Relaxed structures from a DFT study of these cases:
- the etch step (*O)SiF3 + F2(g) → *OF + SiF4(g) (F2 breaking the last Si-O back bond; once the site has reacted with 2 HF) on α-cristobalite SiO2(101) with 4.9 F per nm²
- the etch step F2(g) → 2 F (near the surface, with no covalent bond to it), with none of the surface's bonds parted, where F isn't free, but shares its unpaired electron with O, 2.0 Å away (the first reaction of F2 near the Si-O back bond of (*O)SiF3; once the site has reacted with 2 HF) on α-cristobalite SiO2(101) with 4.9 F per nm²

They can include metastable forms and reference structures, such as a clean host or a free molecule. Learned potentials proposed many of the starting structures, and made any amorphous part.

A slab (F12H10O56Si32), relaxed in r2SCAN+rVV10 with the first 40 atoms held:
110
Lattice="12.8567 0 0 -2.0524 12.6918 0 0 0 22.5" pbc="T T F"
H 7.08 2.814 6
H 3.353 5.987 6
H -0.375 9.16 6
H 8.755 12.333 6
H 1.73 0.184 6.474
H 10.859 3.357 6.474
H 7.132 6.53 6.474
H 3.405 9.703 6.474
O 5.86 1.102 7.332
O 2.133 4.275 7.332
O 11.262 7.448 7.332
O 7.535 10.621 7.332
Si 6.589 2.542 7.355
Si 2.862 5.715 7.355
Si -0.866 8.888 7.355
Si 8.264 12.061 7.355
Si 2.254 0.295 7.843
O 9.267 0.518 7.774
Si 11.383 3.467 7.843
O 5.539 3.691 7.774
Si 7.656 6.64 7.843
O 1.812 6.864 7.774
Si 3.929 9.813 7.843
O 10.941 10.037 7.774
O 0 2.816 7.898
O 9.129 5.989 7.898
O 5.402 9.162 7.898
O 1.675 12.335 7.898
Si 5.232 0.017 8.345
O 2.383 1.84 8.29
Si 1.505 3.19 8.345
O 11.512 5.013 8.29
Si 10.634 6.363 8.345
O 7.785 8.186 8.29
Si 6.907 9.536 8.345
O 4.058 11.358 8.29
O 7.806 2.577 8.414
O 4.078 5.75 8.414
O 0.351 8.923 8.414
O 9.481 12.096 8.414
Si 9.099 1.715 8.848
Si 5.376 4.891 8.847
Si 1.65 8.065 8.844
Si 10.78 11.238 8.844
O 10.406 2.669 8.869
O 6.682 5.845 8.865
O 2.954 9.019 8.865
O -0.776 12.195 8.865
O 5.252 0.654 9.827
O 1.55 3.843 9.822
O 10.669 7.005 9.829
O 6.93 10.182 9.825
O 8.887 1.122 10.343
O 5.184 4.299 10.336
O 1.458 7.472 10.332
O 10.59 10.64 10.33
Si 4.71 0.378 11.325
O 0.352 2.113 11.337
Si 1.043 3.57 11.327
O 9.402 5.303 11.33
Si 10.142 6.739 11.329
O 5.807 8.297 11.253
Si 6.384 9.812 11.294
O 1.941 11.615 11.317
O 11.081 0.634 11.74
O 3.596 1.481 11.732
O -0.03 4.698 11.749
O 5.204 10.858 11.666
Si 9.61 1.287 11.774
O 7.31 3.763 11.828
Si 5.82 4.384 11.822
O 3.576 6.965 11.842
Si 2.1 7.619 11.809
O 9.096 7.889 11.755
Si -1.637 10.784 11.813
O -0.174 10.106 11.875
H 6.771 0.215 12.158
O 9.73 2.841 12.19
O 2.243 9.171 12.236
O -1.46 12.337 12.227
Si 12.563 0.981 12.272
Si 8.802 4.154 12.28
O 5.935 5.916 12.321
Si 5.094 7.279 12.277
Si 1.333 10.499 12.298
O 5.894 0.53 12.407
O 2.272 3.64 12.367
O 11.375 6.777 12.368
O 7.593 9.938 12.364
H 4.832 10.767 12.552
Si 3.515 2.7 12.788
O 4.867 3.565 12.82
Si -0.187 5.919 12.795
O 1.131 6.84 12.833
Si 8.909 9.109 12.798
O 10.217 10.043 12.831
O 8.739 0.494 12.89
F 12.486 1.515 13.749
F 5.104 7.955 13.702
F 8.816 4.681 13.763
F 1.349 11.049 13.771
F 3.255 2.14 14.228
F -0.411 5.349 14.237
F 8.685 8.541 14.241
Si 6.831 12.486 14.326
F 5.732 11.372 14.445
F 8.247 11.84 14.497
F 7.061 3.109 14.85
F 6.085 2.157 15.168
F 8.676 0.821 15.48

A slab (F12H10O56Si32), relaxed in r2SCAN+rVV10 with the first 40 atoms held:
110
Lattice="12.8567 0 0 -2.0524 12.6918 0 0 0 22.5" pbc="T T F"
H 7.08 2.814 6
H 3.353 5.987 6
H -0.375 9.16 6
H 8.755 12.333 6
H 1.73 0.184 6.474
H 10.859 3.357 6.474
H 7.132 6.53 6.474
H 3.405 9.703 6.474
O 5.86 1.102 7.332
O 2.133 4.275 7.332
O 11.262 7.448 7.332
O 7.535 10.621 7.332
Si 6.589 2.542 7.355
Si 2.862 5.715 7.355
Si -0.866 8.888 7.355
Si 8.264 12.061 7.355
Si 2.254 0.295 7.843
O 9.267 0.518 7.774
Si 11.383 3.467 7.843
O 5.539 3.691 7.774
Si 7.656 6.64 7.843
O 1.812 6.864 7.774
Si 3.929 9.813 7.843
O 10.941 10.037 7.774
O 0 2.816 7.898
O 9.129 5.989 7.898
O 5.402 9.162 7.898
O 1.675 12.335 7.898
Si 5.232 0.017 8.345
O 2.383 1.84 8.29
Si 1.505 3.19 8.345
O 11.512 5.013 8.29
Si 10.634 6.363 8.345
O 7.785 8.186 8.29
Si 6.907 9.536 8.345
O 4.058 11.358 8.29
O 7.806 2.577 8.414
O 4.078 5.75 8.414
O 0.351 8.923 8.414
O 9.481 12.096 8.414
Si 9.099 1.714 8.847
Si 5.377 4.893 8.844
Si 1.65 8.065 8.846
Si 10.78 11.238 8.845
O 10.406 2.669 8.87
O 6.684 5.841 8.866
O 2.952 9.02 8.863
O -0.776 12.197 8.865
O 5.243 0.654 9.83
O 1.548 3.855 9.817
O 10.66 7.005 9.829
O 6.948 10.168 9.826
O 8.881 1.125 10.343
O 5.186 4.294 10.334
O 1.462 7.468 10.332
O 10.596 10.646 10.333
Si 4.693 0.374 11.321
O 0.393 2.114 11.348
Si 1.042 3.587 11.321
O 9.368 5.322 11.332
Si 10.118 6.757 11.327
O 5.807 8.315 11.272
Si 6.352 9.846 11.297
O 1.941 11.617 11.349
O 11.1 0.661 11.7
O 3.606 1.514 11.703
O -0.05 4.693 11.744
O 9.078 7.913 11.745
O 5.091 10.756 11.658
Si 9.621 1.292 11.764
Si 5.82 4.4 11.817
Si 2.096 7.615 11.814
Si -1.638 10.788 11.819
O 7.301 3.745 11.852
O 3.575 6.968 11.855
O -0.173 10.115 11.886
H 5.068 11.652 12.018
O 9.727 2.85 12.18
O -1.46 12.341 12.237
Si 12.572 0.988 12.267
Si 8.8 4.161 12.282
O 5.93 5.925 12.312
Si 5.091 7.3 12.291
O 2.221 9.158 12.254
O 7.582 9.995 12.349
Si 1.334 10.492 12.326
O 5.917 0.383 12.391
O 2.284 3.685 12.351
O 11.354 6.777 12.365
H 6.31 1.216 12.668
Si 3.505 2.723 12.768
O 4.893 3.537 12.815
Si -0.207 5.919 12.789
O 1.119 6.825 12.825
Si 8.882 9.142 12.782
O 10.21 10.047 12.828
O 8.78 0.487 12.897
F 12.466 1.528 13.741
F 5.111 7.915 13.738
F 8.818 4.681 13.768
F 1.336 11.047 13.796
F 3.244 2.147 14.202
F -0.435 5.344 14.229
F 8.645 8.567 14.222
Si 6.995 12.524 14.344
F 8.417 11.87 14.41
F 5.897 11.452 14.619
F 6.305 1.859 14.898
F 7.118 3 14.85
F 8.981 0.931 15.452

A slab (F12H10O56Si32), relaxed in r2SCAN+rVV10 with the first 40 atoms held:
110
Lattice="12.8567 0 0 -2.0524 12.6918 0 0 0 22.5" pbc="T T F"
H 7.08 2.814 6
H 3.353 5.987 6
H -0.375 9.16 6
H 8.755 12.333 6
H 1.73 0.184 6.474
H 10.859 3.357 6.474
H 7.132 6.53 6.474
H 3.405 9.703 6.474
O 5.86 1.102 7.332
O 2.133 4.275 7.332
O 11.262 7.448 7.332
O 7.535 10.621 7.332
Si 6.589 2.542 7.355
Si 2.862 5.715 7.355
Si -0.866 8.888 7.355
Si 8.264 12.061 7.355
Si 2.254 0.295 7.843
O 9.267 0.518 7.774
Si 11.383 3.467 7.843
O 5.539 3.691 7.774
Si 7.656 6.64 7.843
O 1.812 6.864 7.774
Si 3.929 9.813 7.843
O 10.941 10.037 7.774
O 0 2.816 7.898
O 9.129 5.989 7.898
O 5.402 9.162 7.898
O 1.675 12.335 7.898
Si 5.232 0.017 8.345
O 2.383 1.84 8.29
Si 1.505 3.19 8.345
O 11.512 5.013 8.29
Si 10.634 6.363 8.345
O 7.785 8.186 8.29
Si 6.907 9.536 8.345
O 4.058 11.358 8.29
O 7.806 2.577 8.414
O 4.078 5.75 8.414
O 0.351 8.923 8.414
O 9.481 12.096 8.414
Si 9.098 1.715 8.848
Si 5.377 4.891 8.847
Si 1.65 8.065 8.844
Si 10.78 11.238 8.845
O 10.406 2.668 8.869
O 6.682 5.844 8.865
O 2.955 9.018 8.865
O -0.776 12.195 8.865
O 5.254 0.654 9.826
O 1.551 3.842 9.823
O 10.67 7.005 9.829
O 6.928 10.183 9.826
O 8.886 1.12 10.343
O 5.184 4.299 10.336
O 1.458 7.472 10.331
O 10.59 10.64 10.33
O 5.83 8.276 11.243
Si 4.719 0.364 11.324
O 0.372 2.096 11.336
Si 1.053 3.558 11.329
O 9.427 5.282 11.326
Si 10.152 6.725 11.33
Si 6.394 9.796 11.294
O 1.955 11.598 11.303
O 11.089 0.631 11.722
O 3.601 1.46 11.744
O 5.206 10.828 11.685
Si 9.615 1.275 11.772
O 7.318 3.761 11.815
Si 5.825 4.375 11.82
O -0.024 4.677 11.761
O 3.585 6.963 11.827
Si 2.107 7.612 11.806
O 9.098 7.861 11.77
Si -1.633 10.774 11.813
O -0.167 10.1 11.865
H 6.775 0.175 12.16
O 9.729 2.825 12.204
O 2.244 9.161 12.245
O -1.462 12.323 12.239
Si 12.567 0.972 12.268
Si 8.809 4.144 12.278
O 5.933 5.903 12.332
Si 5.102 7.271 12.269
Si 1.339 10.492 12.291
O 5.905 0.512 12.404
O 2.287 3.629 12.363
O 11.391 6.768 12.363
O 7.607 9.925 12.359
H 4.849 10.729 12.576
Si 3.526 2.685 12.79
O 4.882 3.543 12.817
Si -0.176 5.906 12.798
O 1.146 6.822 12.83
Si 8.917 9.091 12.802
O 10.23 10.018 12.827
O 8.754 0.465 12.884
F 12.476 1.514 13.742
F 5.107 7.961 13.688
F 8.814 4.682 13.758
F 1.353 11.055 13.759
F 3.263 2.137 14.235
F -0.405 5.349 14.244
F 8.688 8.538 14.249
Si 6.864 12.465 14.322
F 5.769 11.349 14.458
F 8.284 11.824 14.479
F 7.084 3.075 14.837
F 6.12 2.106 15.141
F 8.72 0.805 15.474

A slab (F8H10O56Si31), relaxed in r2SCAN+rVV10 with the first 40 atoms held:
105
Lattice="12.8567 0 0 -2.0524 12.6918 0 0 0 22.5" pbc="T T F"
H 7.08 2.814 6
H 3.353 5.987 6
H -0.375 9.16 6
H 8.755 12.333 6
H 1.73 0.184 6.474
H 10.859 3.357 6.474
H 7.132 6.53 6.474
H 3.405 9.703 6.474
O 5.86 1.102 7.332
O 2.133 4.275 7.332
O 11.262 7.448 7.332
O 7.535 10.621 7.332
Si 6.589 2.542 7.355
Si 2.862 5.715 7.355
Si -0.866 8.888 7.355
Si 8.264 12.061 7.355
Si 2.254 0.295 7.843
O 9.267 0.518 7.774
Si 11.383 3.467 7.843
O 5.539 3.691 7.774
Si 7.656 6.64 7.843
O 1.812 6.864 7.774
Si 3.929 9.813 7.843
O 10.941 10.037 7.774
O 0 2.816 7.898
O 9.129 5.989 7.898
O 5.402 9.162 7.898
O 1.675 12.335 7.898
Si 5.232 0.017 8.345
O 2.383 1.84 8.29
Si 1.505 3.19 8.345
O 11.512 5.013 8.29
Si 10.634 6.363 8.345
O 7.785 8.186 8.29
Si 6.907 9.536 8.345
O 4.058 11.358 8.29
O 7.806 2.577 8.414
O 4.078 5.75 8.414
O 0.351 8.923 8.414
O 9.481 12.096 8.414
Si 9.103 1.72 8.836
Si 5.377 4.893 8.845
Si 1.65 8.065 8.846
Si 10.78 11.237 8.846
O 10.408 2.673 8.87
O 6.684 5.84 8.865
O 2.952 9.019 8.863
O -0.777 12.196 8.864
O 5.25 0.645 9.835
O 1.537 3.845 9.821
O 10.661 6.998 9.831
O 6.941 10.165 9.828
O 8.911 1.133 10.336
O 5.186 4.291 10.332
O 1.455 7.467 10.33
O 10.588 10.651 10.335
Si 4.653 0.371 11.312
O 0.306 2.139 11.345
Si 1.007 3.592 11.319
Si 10.11 6.778 11.33
O 5.804 8.306 11.264
Si 6.341 9.843 11.301
O 1.873 11.626 11.32
O 9.328 5.36 11.357
O 3.567 1.53 11.649
O 5.075 10.754 11.646
O -0.064 4.723 11.727
O 9.091 7.96 11.723
Si 9.618 1.349 11.761
Si 5.8 4.393 11.824
Si 2.084 7.626 11.814
Si -1.66 10.808 11.826
O 11.055 0.655 11.86
O 7.286 3.745 11.876
O 3.562 6.98 11.857
O -0.21 10.109 11.915
H 5.069 11.585 12.135
O 9.737 2.897 12.182
O 2.202 9.174 12.24
O -1.464 12.365 12.219
Si 12.565 1.008 12.315
Si 8.777 4.19 12.305
O 5.908 5.919 12.318
Si 5.082 7.302 12.289
Si 1.304 10.501 12.319
O 5.812 0.35 12.443
O 2.241 3.668 12.36
O 11.339 6.793 12.375
O 7.555 9.993 12.366
H 6.353 1.118 12.644
Si 3.475 2.708 12.748
O 8.53 0.547 12.756
O 4.859 3.531 12.809
Si -0.218 5.935 12.787
O 1.106 6.843 12.829
Si 8.867 9.161 12.783
O 10.167 10.109 12.846
F 5.106 7.924 13.732
F 12.57 1.546 13.79
F 8.789 4.681 13.796
F 1.331 11.062 13.787
F 9.162 0.658 14.048
F 3.223 2.103 14.171
F -0.443 5.345 14.222
F 8.655 8.552 14.213

A slab (F8H10O56Si31), relaxed in r2SCAN+rVV10 with the first 40 atoms held:
105
Lattice="12.8567 0 0 -2.0524 12.6918 0 0 0 22.5" pbc="T T F"
H 7.08 2.814 6
H 3.353 5.987 6
H -0.375 9.16 6
H 8.755 12.333 6
H 1.73 0.184 6.474
H 10.859 3.357 6.474
H 7.132 6.53 6.474
H 3.405 9.703 6.474
O 5.86 1.102 7.332
O 2.133 4.275 7.332
O 11.262 7.448 7.332
O 7.535 10.621 7.332
Si 6.589 2.542 7.355
Si 2.862 5.715 7.355
Si -0.866 8.888 7.355
Si 8.264 12.061 7.355
Si 2.254 0.295 7.843
O 9.267 0.518 7.774
Si 11.383 3.467 7.843
O 5.539 3.691 7.774
Si 7.656 6.64 7.843
O 1.812 6.864 7.774
Si 3.929 9.813 7.843
O 10.941 10.037 7.774
O 0 2.816 7.898
O 9.129 5.989 7.898
O 5.402 9.162 7.898
O 1.675 12.335 7.898
Si 5.232 0.017 8.345
O 2.383 1.84 8.29
Si 1.505 3.19 8.345
O 11.512 5.013 8.29
Si 10.634 6.363 8.345
O 7.785 8.186 8.29
Si 6.907 9.536 8.345
O 4.058 11.358 8.29
O 7.806 2.577 8.414
O 4.078 5.75 8.414
O 0.351 8.923 8.414
O 9.481 12.096 8.414
Si 9.1 1.718 8.84
Si 5.377 4.892 8.844
Si 1.65 8.065 8.844
Si 10.78 11.237 8.846
O 10.407 2.67 8.87
O 6.684 5.841 8.865
O 2.952 9.019 8.864
O -0.777 12.197 8.864
O 5.263 0.645 9.835
O 1.542 3.845 9.822
O 10.659 6.994 9.833
O 6.946 10.168 9.827
O 8.891 1.131 10.337
O 5.18 4.292 10.329
O 1.449 7.465 10.327
O 10.597 10.646 10.335
Si 4.63 0.379 11.292
O 0.306 2.142 11.34
Si 1.004 3.596 11.319
Si 10.116 6.762 11.334
O 5.765 8.328 11.251
Si 6.337 9.849 11.296
O 1.824 11.64 11.262
O 9.373 5.326 11.37
O 3.545 1.534 11.647
O -0.06 4.736 11.723
O 9.082 7.932 11.729
O 5.091 10.787 11.658
O 11.059 0.651 11.805
Si 9.601 1.315 11.766
Si 5.803 4.403 11.817
Si 2.08 7.633 11.808
Si -1.669 10.806 11.833
O 7.288 3.772 11.861
O 3.552 6.979 11.861
O -0.219 10.108 11.953
H 5.178 11.668 12.043
O 9.707 2.854 12.22
O 2.205 9.189 12.212
O -1.473 12.364 12.222
Si 12.552 1.007 12.296
Si 8.779 4.172 12.316
O 5.909 5.935 12.299
Si 5.072 7.308 12.281
Si 1.304 10.514 12.287
O 5.854 0.451 12.353
O 2.225 3.667 12.376
O 11.347 6.808 12.377
O 7.549 9.969 12.366
Si 3.478 2.724 12.738
O 8.586 0.439 12.772
O 4.842 3.568 12.806
Si -0.214 5.944 12.788
O 1.105 6.861 12.834
Si 8.861 9.14 12.783
O 10.154 10.098 12.841
H 5.682 0.461 13.298
F 5.103 7.931 13.726
F 1.408 11.115 13.742
F 12.532 1.544 13.772
F 8.785 4.676 13.803
F 9.332 0.417 14.007
F 3.268 2.087 14.16
F -0.435 5.349 14.221
F 8.655 8.539 14.217

A slab (F8H10O56Si31), relaxed in r2SCAN+rVV10 with the first 40 atoms held:
105
Lattice="12.8567 0 0 -2.0524 12.6918 0 0 0 22.5" pbc="T T F"
H 7.08 2.814 6
H 3.353 5.987 6
H -0.375 9.16 6
H 8.755 12.333 6
H 1.73 0.184 6.474
H 10.859 3.357 6.474
H 7.132 6.53 6.474
H 3.405 9.703 6.474
O 5.86 1.102 7.332
O 2.133 4.275 7.332
O 11.262 7.448 7.332
O 7.535 10.621 7.332
Si 6.589 2.542 7.355
Si 2.862 5.715 7.355
Si -0.866 8.888 7.355
Si 8.264 12.061 7.355
Si 2.254 0.295 7.843
O 9.267 0.518 7.774
Si 11.383 3.467 7.843
O 5.539 3.691 7.774
Si 7.656 6.64 7.843
O 1.812 6.864 7.774
Si 3.929 9.813 7.843
O 10.941 10.037 7.774
O 0 2.816 7.898
O 9.129 5.989 7.898
O 5.402 9.162 7.898
O 1.675 12.335 7.898
Si 5.232 0.017 8.345
O 2.383 1.84 8.29
Si 1.505 3.19 8.345
O 11.512 5.013 8.29
Si 10.634 6.363 8.345
O 7.785 8.186 8.29
Si 6.907 9.536 8.345
O 4.058 11.358 8.29
O 7.806 2.577 8.414
O 4.078 5.75 8.414
O 0.351 8.923 8.414
O 9.481 12.096 8.414
Si 9.1 1.718 8.842
Si 5.376 4.892 8.847
Si 1.649 8.064 8.846
Si 10.78 11.237 8.846
O 10.407 2.668 8.871
O 6.68 5.847 8.863
O 2.952 9.021 8.862
O -0.776 12.195 8.862
O 5.288 0.612 9.848
O 1.533 3.856 9.815
O 10.656 7.018 9.822
O 6.976 10.156 9.827
O 8.882 1.109 10.338
O 5.184 4.3 10.331
O 1.451 7.475 10.332
O 10.582 10.658 10.336
H 5.331 11.858 10.822
Si 4.637 0.448 11.331
O 0.25 2.208 11.349
Si 0.981 3.647 11.315
O 9.273 5.425 11.338
Si 10.071 6.829 11.314
Si 6.328 9.966 11.297
O 1.797 11.722 11.33
O 5.579 8.539 11.385
O 5.24 11.159 11.481
O 3.594 1.664 11.592
O -0.069 4.816 11.684
O 9.063 8.035 11.678
O 11.024 0.699 11.847
Si 9.58 1.387 11.771
Si 5.777 4.486 11.826
Si 2.038 7.683 11.826
Si -1.688 10.855 11.832
O 7.251 3.835 11.919
O 3.498 7.007 11.939
O -0.243 10.153 11.955
O 9.707 2.954 12.102
O 5.915 6.053 12.199
O 2.191 9.25 12.182
O -1.493 12.419 12.19
Si 12.529 1.059 12.308
Si 8.757 4.244 12.297
Si 5.012 7.376 12.341
Si 1.275 10.566 12.319
O 2.19 3.715 12.377
O 11.278 6.837 12.383
O 7.508 10.035 12.395
O 5.725 0.606 12.499
H 4.374 12.65 12.636
Si 3.473 2.801 12.738
O 8.546 0.618 12.834
O 4.782 3.732 12.838
Si -0.262 5.994 12.775
O 1.025 6.956 12.844
Si 8.838 9.205 12.775
O 10.121 10.174 12.848
F 12.537 1.572 13.791
F 8.851 4.719 13.79
F 5.073 7.881 13.828
F 1.346 11.085 13.8
F 9.23 0.866 14.083
F 3.234 2.137 14.136
F -0.473 5.364 14.194
F 8.638 8.559 14.189

A slab (F8H10O56Si31), relaxed in r2SCAN+rVV10 with the first 40 atoms held:
105
Lattice="12.8567 0 0 -2.0524 12.6918 0 0 0 22.5" pbc="T T F"
H 7.08 2.814 6
H 3.353 5.987 6
H -0.375 9.16 6
H 8.755 12.333 6
H 1.73 0.184 6.474
H 10.859 3.357 6.474
H 7.132 6.53 6.474
H 3.405 9.703 6.474
O 5.86 1.102 7.332
O 2.133 4.275 7.332
O 11.262 7.448 7.332
O 7.535 10.621 7.332
Si 6.589 2.542 7.355
Si 2.862 5.715 7.355
Si -0.866 8.888 7.355
Si 8.264 12.061 7.355
Si 2.254 0.294 7.843
O 9.266 0.518 7.774
Si 11.383 3.467 7.843
O 5.539 3.691 7.774
Si 7.656 6.64 7.843
O 1.812 6.864 7.774
Si 3.929 9.813 7.843
O 10.942 10.037 7.774
O 0 2.816 7.898
O 9.129 5.989 7.898
O 5.402 9.162 7.898
O 1.675 12.335 7.898
Si 5.232 0.017 8.345
O 2.383 1.84 8.29
Si 1.505 3.19 8.345
O 11.512 5.013 8.29
Si 10.634 6.363 8.345
O 7.785 8.186 8.29
Si 6.907 9.536 8.345
O 4.058 11.358 8.29
O 7.806 2.577 8.414
O 4.078 5.75 8.414
O 0.351 8.923 8.414
O 9.48 12.096 8.414
Si 9.104 1.72 8.836
Si 5.376 4.893 8.846
Si 1.65 8.065 8.845
Si 10.779 11.237 8.846
O 10.407 2.674 8.868
O 6.682 5.842 8.865
O 2.954 9.017 8.864
O -0.777 12.195 8.863
O 5.261 0.637 9.842
O 1.524 3.834 9.826
O 10.656 7.006 9.828
O 6.959 10.153 9.83
O 8.923 1.134 10.337
O 5.176 4.3 10.333
O 1.446 7.473 10.33
O 10.576 10.654 10.334
Si 4.617 0.398 11.307
Si 0.959 3.612 11.318
O 9.255 5.415 11.341
Si 10.07 6.812 11.317
O 5.688 8.398 11.3
Si 6.321 9.897 11.291
O 1.776 11.678 11.301
O 0.196 2.186 11.351
O 5.187 11.016 11.48
O 3.547 1.589 11.595
O -0.078 4.789 11.692
O 9.067 8.017 11.685
Si 9.569 1.401 11.78
Si 5.76 4.432 11.834
Si 2.043 7.665 11.821
Si -1.704 10.84 11.834
O 7.243 3.783 11.915
O 3.509 7 11.915
O 10.983 0.679 11.98
O -0.262 10.128 11.962
O 9.708 2.959 12.146
O 2.179 9.227 12.202
O -1.511 12.404 12.196
Si 12.516 1.043 12.344
Si 8.738 4.24 12.304
O 5.884 5.974 12.287
Si 5.032 7.339 12.312
Si 1.257 10.541 12.313
H 4.858 11.327 12.327
O 2.17 3.658 12.383
O 11.278 6.81 12.387
O 7.493 9.995 12.405
O 5.685 0.372 12.516
H 6.548 0.805 12.503
Si 3.442 2.728 12.735
O 8.411 0.676 12.762
O 4.782 3.617 12.817
Si -0.259 5.973 12.778
O 1.037 6.922 12.838
Si 8.83 9.182 12.783
O 10.105 10.163 12.851
F 12.6 1.57 13.821
F 8.792 4.732 13.794
F 5.081 7.94 13.766
F 1.332 11.089 13.784
F 8.862 1.017 14.088
F 3.211 2.077 14.141
F -0.466 5.35 14.201
F 8.647 8.535 14.199

A slab (F12H10O56Si32), relaxed in r2SCAN+rVV10 with the first 40 atoms held:
110
Lattice="12.8567 0 0 -2.0524 12.6918 0 0 0 25" pbc="T T F"
H 7.08 2.814 6
H 3.353 5.987 6
H -0.375 9.16 6
H 8.755 12.333 6
H 1.73 0.184 6.474
H 10.859 3.357 6.474
H 7.132 6.53 6.474
H 3.405 9.703 6.474
O 5.86 1.102 7.332
O 2.133 4.275 7.332
O 11.262 7.448 7.332
O 7.535 10.621 7.332
Si 6.589 2.542 7.355
Si 2.862 5.715 7.355
Si -0.866 8.888 7.355
Si 8.264 12.061 7.355
Si 2.254 0.295 7.843
O 9.267 0.518 7.774
Si 11.383 3.467 7.843
O 5.539 3.691 7.774
Si 7.656 6.64 7.843
O 1.812 6.864 7.774
Si 3.929 9.813 7.843
O 10.941 10.037 7.774
O 0 2.816 7.898
O 9.129 5.989 7.898
O 5.402 9.162 7.898
O 1.675 12.335 7.898
Si 5.232 0.017 8.345
O 2.383 1.84 8.29
Si 1.505 3.19 8.345
O 11.512 5.013 8.29
Si 10.634 6.363 8.345
O 7.785 8.186 8.29
Si 6.907 9.536 8.345
O 4.058 11.358 8.29
O 7.806 2.577 8.414
O 4.078 5.75 8.414
O 0.351 8.923 8.414
O 9.481 12.096 8.414
Si 9.099 1.715 8.848
Si 5.376 4.891 8.847
Si 1.65 8.065 8.844
Si 10.78 11.238 8.844
O 10.406 2.669 8.869
O 6.682 5.845 8.865
O 2.954 9.018 8.865
O -0.776 12.195 8.865
O 5.253 0.653 9.827
O 1.55 3.843 9.822
O 10.669 7.004 9.829
O 6.931 10.182 9.825
O 8.887 1.122 10.343
O 5.184 4.299 10.336
O 1.458 7.472 10.332
O 10.59 10.641 10.33
Si 4.709 0.379 11.325
O 0.346 2.115 11.336
Si 1.04 3.571 11.326
O 9.398 5.306 11.332
Si 10.139 6.741 11.329
O 5.806 8.299 11.256
Si 6.383 9.814 11.294
O 1.94 11.616 11.318
O 11.078 0.634 11.745
O 3.593 1.483 11.729
O -0.031 4.701 11.746
O 5.203 10.861 11.662
Si 9.608 1.289 11.775
O 7.308 3.763 11.83
Si 5.818 4.384 11.822
O 3.575 6.966 11.843
Si 2.099 7.62 11.809
O 9.095 7.893 11.754
Si -1.638 10.786 11.814
O -0.175 10.107 11.877
H 6.771 0.229 12.162
O 9.73 2.844 12.189
O 2.241 9.172 12.236
O -1.461 12.339 12.226
Si 12.561 0.982 12.273
Si 8.8 4.156 12.281
O 5.933 5.917 12.321
Si 5.092 7.28 12.278
Si 1.332 10.5 12.299
O 5.89 0.534 12.41
O 2.267 3.639 12.368
O 11.373 6.778 12.368
O 7.591 9.941 12.364
H 4.827 10.773 12.546
Si 3.512 2.7 12.786
O 4.863 3.566 12.819
Si -0.188 5.92 12.794
O 1.129 6.842 12.833
Si 8.907 9.112 12.798
O 10.215 10.046 12.831
O 8.733 0.498 12.89
F 5.103 7.953 13.704
F 12.488 1.517 13.75
F 8.815 4.681 13.765
F 1.349 11.049 13.772
F 3.254 2.138 14.226
F -0.413 5.349 14.235
F 8.683 8.543 14.24
Si 6.825 12.489 14.326
F 5.73 11.371 14.443
F 8.243 11.847 14.498
F 7.055 3.115 14.854
F 6.076 2.169 15.175
F 8.665 0.822 15.48

A slab (F12H10O56Si32), relaxed in r2SCAN+rVV10 with the first 40 atoms held:
110
Lattice="12.8567 0 0 -2.0524 12.6918 0 0 0 25" pbc="T T F"
H 7.08 2.814 6
H 3.353 5.987 6
H -0.375 9.16 6
H 8.755 12.333 6
H 1.73 0.184 6.474
H 10.859 3.357 6.474
H 7.132 6.53 6.474
H 3.405 9.703 6.474
O 5.86 1.102 7.332
O 2.133 4.275 7.332
O 11.262 7.448 7.332
O 7.535 10.621 7.332
Si 6.589 2.542 7.355
Si 2.862 5.715 7.355
Si -0.866 8.888 7.355
Si 8.264 12.061 7.355
Si 2.254 0.295 7.843
O 9.267 0.518 7.774
Si 11.383 3.467 7.843
O 5.539 3.691 7.774
Si 7.656 6.64 7.843
O 1.812 6.864 7.774
Si 3.929 9.813 7.843
O 10.941 10.037 7.774
O 0 2.816 7.898
O 9.129 5.989 7.898
O 5.402 9.162 7.898
O 1.675 12.335 7.898
Si 5.232 0.017 8.345
O 2.383 1.84 8.29
Si 1.505 3.19 8.345
O 11.512 5.013 8.29
Si 10.634 6.363 8.345
O 7.785 8.186 8.29
Si 6.907 9.536 8.345
O 4.058 11.358 8.29
O 7.806 2.577 8.414
O 4.078 5.75 8.414
O 0.351 8.923 8.414
O 9.481 12.096 8.414
Si 9.099 1.714 8.847
Si 5.377 4.893 8.844
Si 1.65 8.065 8.846
Si 10.78 11.238 8.845
O 10.406 2.669 8.869
O 6.684 5.841 8.866
O 2.952 9.02 8.863
O -0.776 12.197 8.865
O 5.245 0.654 9.83
O 1.547 3.855 9.817
O 10.661 7.005 9.829
O 6.949 10.167 9.826
O 8.881 1.124 10.342
O 5.185 4.295 10.334
O 1.461 7.468 10.332
O 10.597 10.645 10.333
Si 4.69 0.375 11.319
Si 1.043 3.592 11.322
O 9.375 5.321 11.333
Si 10.12 6.758 11.327
O 5.802 8.318 11.272
Si 6.351 9.847 11.297
O 1.934 11.619 11.338
O 0.395 2.118 11.356
O 11.101 0.663 11.696
O 3.604 1.517 11.702
O -0.048 4.699 11.745
O 9.077 7.913 11.744
O 5.094 10.763 11.657
Si 9.621 1.29 11.763
O 7.303 3.751 11.848
Si 5.821 4.401 11.815
Si 2.095 7.618 11.814
Si -1.638 10.788 11.819
O 3.573 6.969 11.856
O -0.175 10.114 11.889
H 5.081 11.658 12.021
O 9.725 2.847 12.183
O 2.222 9.163 12.25
O -1.46 12.341 12.236
Si 12.571 0.989 12.268
O 2.288 3.692 12.349
Si 8.802 4.161 12.282
O 5.927 5.926 12.312
Si 5.089 7.302 12.292
Si 1.333 10.495 12.321
O 5.911 0.382 12.392
O 11.355 6.782 12.366
O 7.58 9.993 12.351
H 6.248 1.213 12.739
Si 3.505 2.726 12.765
O 4.897 3.533 12.815
Si -0.207 5.923 12.79
O 1.118 6.831 12.828
Si 8.881 9.141 12.782
O 10.208 10.048 12.828
O 8.786 0.479 12.896
F 12.461 1.523 13.744
F 5.111 7.916 13.739
F 8.816 4.68 13.768
F 1.341 11.055 13.79
F 3.244 2.15 14.2
F -0.435 5.348 14.23
F 8.646 8.564 14.222
Si 7.001 12.525 14.347
F 8.416 11.857 14.414
F 5.893 11.467 14.634
F 7.128 2.994 14.838
F 6.316 1.854 14.898
F 9.003 0.942 15.447
